Relaxed surfaces of BaLaGaO4 (P212121)

Miller indices refer to the conventional cell with roughly a = 5.9 Å, b = 7.3 Å, c = 10.0 Å. A slab's termination, or an adsorbate's site, needn't be the most stable one. Unless it was free, the lattice is the bulk crystal's, which may come from another functional.

A (011) slab (8 Ba, 8 Ga, 8 La and 32 O atoms), relaxed in r2SCAN with the first 28 atoms held:
56
Lattice="5.9129 0 0 0 12.3686 0 0 0 27.517" pbc="T T F"
O 5.042 5.041 11.044
O 3.828 11.212 11.026
O 4.409 7.914 11.297
O 1.528 8.23 11.479
Ga 2.872 6.945 11.608
La 3.042 3.721 12.015
La 5.827 9.879 11.979
Ba 0.056 1.203 12.299
O 2.966 1.242 12.434
Ga 3.041 11.765 12.598
Ba 5.856 6.101 13.232
O 2.947 6.217 13.311
O 1.504 11.169 13.423
O 1.428 3.684 13.738
O 4.385 11.245 13.779
O 4.46 3.759 14.094
O 5.904 8.712 14.206
Ba 2.9 8.828 14.285
Ga 0.085 3.164 14.919
O 0.009 1.318 15.083
Ba 3.013 1.357 15.218
La 2.871 5.049 15.538
La 0.086 11.207 15.502
Ga 5.828 7.983 15.909
O 4.485 6.699 16.038
O 1.452 7.014 16.22
O 0.871 3.717 16.491
O 2.085 9.888 16.473
O 4.085 11.917 8.304
O 0.168 4.775 8.437
Ba 2.905 4.795 8.42
O 3.703 7.083 8.55
Ga 5.447 11.258 9.221
Ba 2.856 9.317 9.257
O 5.816 9.494 9.276
La 5.721 6.92 9.56
La 2.85 0.864 9.778
Ga 5.834 3.746 9.934
O 4.37 2.551 10.077
O 0.812 11.946 10.32
O 1.379 2.709 10.415
O 2.082 5.548 10.704
O 5.038 9.38 16.813
O 4.335 12.22 17.102
O 3.769 2.983 17.197
O 1.413 0.01 17.44
Ga 2.878 11.183 17.583
La 5.806 1.696 17.738
La 2.765 8.009 17.956
O 2.86 5.434 18.241
Ga 2.49 3.67 18.296
Ba 5.813 5.612 18.26
O 0.747 7.846 18.967
Ba 5.861 10.134 19.097
O 3.124 10.154 19.08
O 1.128 3.012 19.213

A (011) slab with F added as an adsorbate (8 Ba, 1 F, 8 Ga, 8 La and 32 O atoms, net moment 1 μB), relaxed in r2SCAN with the first 39 atoms held:
57
Lattice="5.9129 0 0 0 12.3686 0 0 0 27.517" pbc="T T F"
O 4.085 11.917 7.054
O 0.168 4.775 7.187
Ba 2.905 4.795 7.17
O 3.703 7.083 7.3
Ba 2.856 9.317 8.007
O 5.816 9.494 8.026
Ga 5.447 11.258 7.971
La 5.721 6.92 8.31
La 2.85 0.864 8.528
Ga 5.834 3.746 8.684
O 4.37 2.551 8.827
O 0.812 11.946 9.07
O 1.379 2.709 9.165
O 2.082 5.548 9.454
O 5.042 5.041 9.794
O 3.828 11.212 9.776
O 4.409 7.914 10.047
O 1.528 8.23 10.229
Ga 2.872 6.945 10.358
La 5.827 9.879 10.729
La 3.042 3.721 10.765
Ba 0.056 1.203 11.049
O 2.966 1.242 11.184
Ga 3.041 11.765 11.348
Ba 5.856 6.101 11.982
O 2.947 6.217 12.061
O 1.504 11.169 12.173
O 1.428 3.684 12.488
O 4.385 11.245 12.529
O 4.46 3.759 12.844
O 5.904 8.712 12.956
Ba 2.9 8.828 13.035
Ga 0.085 3.164 13.669
O 0.009 1.318 13.833
Ba 3.013 1.357 13.968
La 2.871 5.049 14.288
La 0.086 11.207 14.252
Ga 5.828 7.983 14.659
O 4.485 6.699 14.788
O 1.5 7.064 14.861
O 2.124 9.958 15.139
O 0.807 3.76 15.23
O 3.777 3.134 15.714
O 5.104 9.29 15.733
O 4.308 12.191 15.925
O 1.274 12.304 16.334
Ga 2.799 11.221 16.368
La 5.827 1.878 16.568
La 2.9 8.013 16.56
Ba 5.898 5.413 17.059
O 2.905 5.576 17.059
Ga 2.897 3.727 17.255
O 0.465 8.008 17.531
O 3.081 10.092 17.807
O 1.357 3.059 17.862
Ba 5.727 10.462 17.886
F 4.422 3.287 18.299

A (011) slab with F added as an adsorbate (8 Ba, 1 F, 8 Ga, 8 La and 32 O atoms, net moment 1 μB), relaxed in r2SCAN with the first 39 atoms held:
57
Lattice="5.9129 0 0 0 12.3686 0 0 0 27.517" pbc="T T F"
O 4.085 11.917 7.054
O 0.168 4.775 7.187
Ba 2.905 4.795 7.17
O 3.703 7.083 7.3
Ba 2.856 9.317 8.007
O 5.816 9.494 8.026
Ga 5.447 11.258 7.971
La 5.721 6.92 8.31
La 2.85 0.864 8.528
Ga 5.834 3.746 8.684
O 4.37 2.551 8.827
O 0.812 11.946 9.07
O 1.379 2.709 9.165
O 2.082 5.548 9.454
O 5.042 5.041 9.794
O 3.828 11.212 9.776
O 4.409 7.914 10.047
O 1.528 8.23 10.229
Ga 2.872 6.945 10.358
La 5.827 9.879 10.729
La 3.042 3.721 10.765
Ba 0.056 1.203 11.049
O 2.966 1.242 11.184
Ga 3.041 11.765 11.348
Ba 5.856 6.101 11.982
O 2.947 6.217 12.061
O 1.504 11.169 12.173
O 1.428 3.684 12.488
O 4.385 11.245 12.529
O 4.46 3.759 12.844
O 5.904 8.712 12.956
Ba 2.9 8.828 13.035
Ga 0.085 3.164 13.669
O 0.009 1.318 13.833
Ba 3.013 1.357 13.968
La 2.871 5.049 14.288
La 0.086 11.207 14.252
Ga 5.828 7.983 14.659
O 4.485 6.699 14.788
O 1.482 7.009 14.778
O 2.091 9.877 15.133
O 0.928 3.719 15.258
O 5.094 9.271 15.75
O 4.263 12.125 15.768
O 3.782 3.073 16.002
O 1.33 12.321 16.183
Ga 2.787 11.174 16.324
La 2.789 8.022 16.559
La 5.701 1.622 16.719
Ga 2.39 3.729 16.986
Ba 5.639 5.43 16.959
O 2.786 5.525 16.974
O 0.384 7.923 17.445
O 2.999 10.056 17.775
O 1.028 3.185 17.963
Ba 5.667 10.431 18.026
F 5.21 0.472 18.622

A (011) slab with F added as an adsorbate (8 Ba, 1 F, 8 Ga, 8 La and 32 O atoms, net moment 1 μB), relaxed in r2SCAN with the first 39 atoms held:
57
Lattice="5.9129 0 0 0 12.3686 0 0 0 27.517" pbc="T T F"
O 4.085 11.917 7.054
O 0.168 4.775 7.187
Ba 2.905 4.795 7.17
O 3.703 7.083 7.3
Ba 2.856 9.317 8.007
O 5.816 9.494 8.026
Ga 5.447 11.258 7.971
La 5.721 6.92 8.31
La 2.85 0.864 8.528
Ga 5.834 3.746 8.684
O 4.37 2.551 8.827
O 0.812 11.946 9.07
O 1.379 2.709 9.165
O 2.082 5.548 9.454
O 5.042 5.041 9.794
O 3.828 11.212 9.776
O 4.409 7.914 10.047
O 1.528 8.23 10.229
Ga 2.872 6.945 10.358
La 5.827 9.879 10.729
La 3.042 3.721 10.765
Ba 0.056 1.203 11.049
O 2.966 1.242 11.184
Ga 3.041 11.765 11.348
Ba 5.856 6.101 11.982
O 2.947 6.217 12.061
O 1.504 11.169 12.173
O 1.428 3.684 12.488
O 4.385 11.245 12.529
O 4.46 3.759 12.844
O 5.904 8.712 12.956
Ba 2.9 8.828 13.035
Ga 0.085 3.164 13.669
O 0.009 1.318 13.833
Ba 3.013 1.357 13.968
La 2.871 5.049 14.288
La 0.086 11.207 14.252
Ga 5.828 7.983 14.659
O 4.485 6.699 14.788
O 1.448 6.983 14.847
O 2.081 9.921 15.133
O 0.916 3.632 15.279
O 5.07 9.304 15.678
O 4.333 12.18 15.847
O 3.785 2.953 15.947
O 1.413 0.044 16.125
Ga 2.826 11.197 16.303
La 5.772 1.668 16.508
La 2.934 7.999 16.587
O 2.778 5.395 16.851
Ga 2.423 3.626 16.959
Ba 5.81 5.558 17.091
O 3.052 10.157 17.78
O 1.096 3.008 17.966
O 1.056 7.77 17.97
Ba 5.713 10.017 18.004
F 4.628 7.608 18.208

A (011) slab (8 Ba, 8 Ga, 8 La and 32 O atoms), relaxed in r2SCAN with the first 39 atoms held:
56
Lattice="5.9129 0 0 0 12.3686 0 0 0 27.517" pbc="T T F"
O 4.085 11.917 7.054
O 0.168 4.775 7.187
Ba 2.905 4.795 7.17
O 3.703 7.083 7.3
Ba 2.856 9.317 8.007
O 5.816 9.494 8.026
Ga 5.447 11.258 7.971
La 5.721 6.92 8.31
La 2.85 0.864 8.528
Ga 5.834 3.746 8.684
O 4.37 2.551 8.827
O 0.812 11.946 9.07
O 1.379 2.709 9.165
O 2.082 5.548 9.454
O 5.042 5.041 9.794
O 3.828 11.212 9.776
O 4.409 7.914 10.047
O 1.528 8.23 10.229
Ga 2.872 6.945 10.358
La 5.827 9.879 10.729
La 3.042 3.721 10.765
Ba 0.056 1.203 11.049
O 2.966 1.242 11.184
Ga 3.041 11.765 11.348
Ba 5.856 6.101 11.982
O 2.947 6.217 12.061
O 1.504 11.169 12.173
O 1.428 3.684 12.488
O 4.385 11.245 12.529
O 4.46 3.759 12.844
O 5.904 8.712 12.956
Ba 2.9 8.828 13.035
Ga 0.085 3.164 13.669
O 0.009 1.318 13.833
Ba 3.013 1.357 13.968
La 2.871 5.049 14.288
La 0.086 11.207 14.252
Ga 5.828 7.983 14.659
O 4.485 6.699 14.788
O 1.451 6.95 14.775
O 2.007 9.881 15.191
O 0.929 3.627 15.283
O 4.977 9.374 15.526
O 4.301 12.193 15.863
O 3.793 2.983 15.964
O 1.383 12.337 16.228
Ga 2.848 11.142 16.321
La 5.784 1.66 16.515
La 2.738 7.959 16.621
O 2.804 5.42 16.948
Ga 2.435 3.642 16.991
Ba 5.758 5.542 16.985
O 0.683 7.798 17.563
O 3.09 10.073 17.793
Ba 5.824 10.095 17.801
O 1.112 2.988 17.975
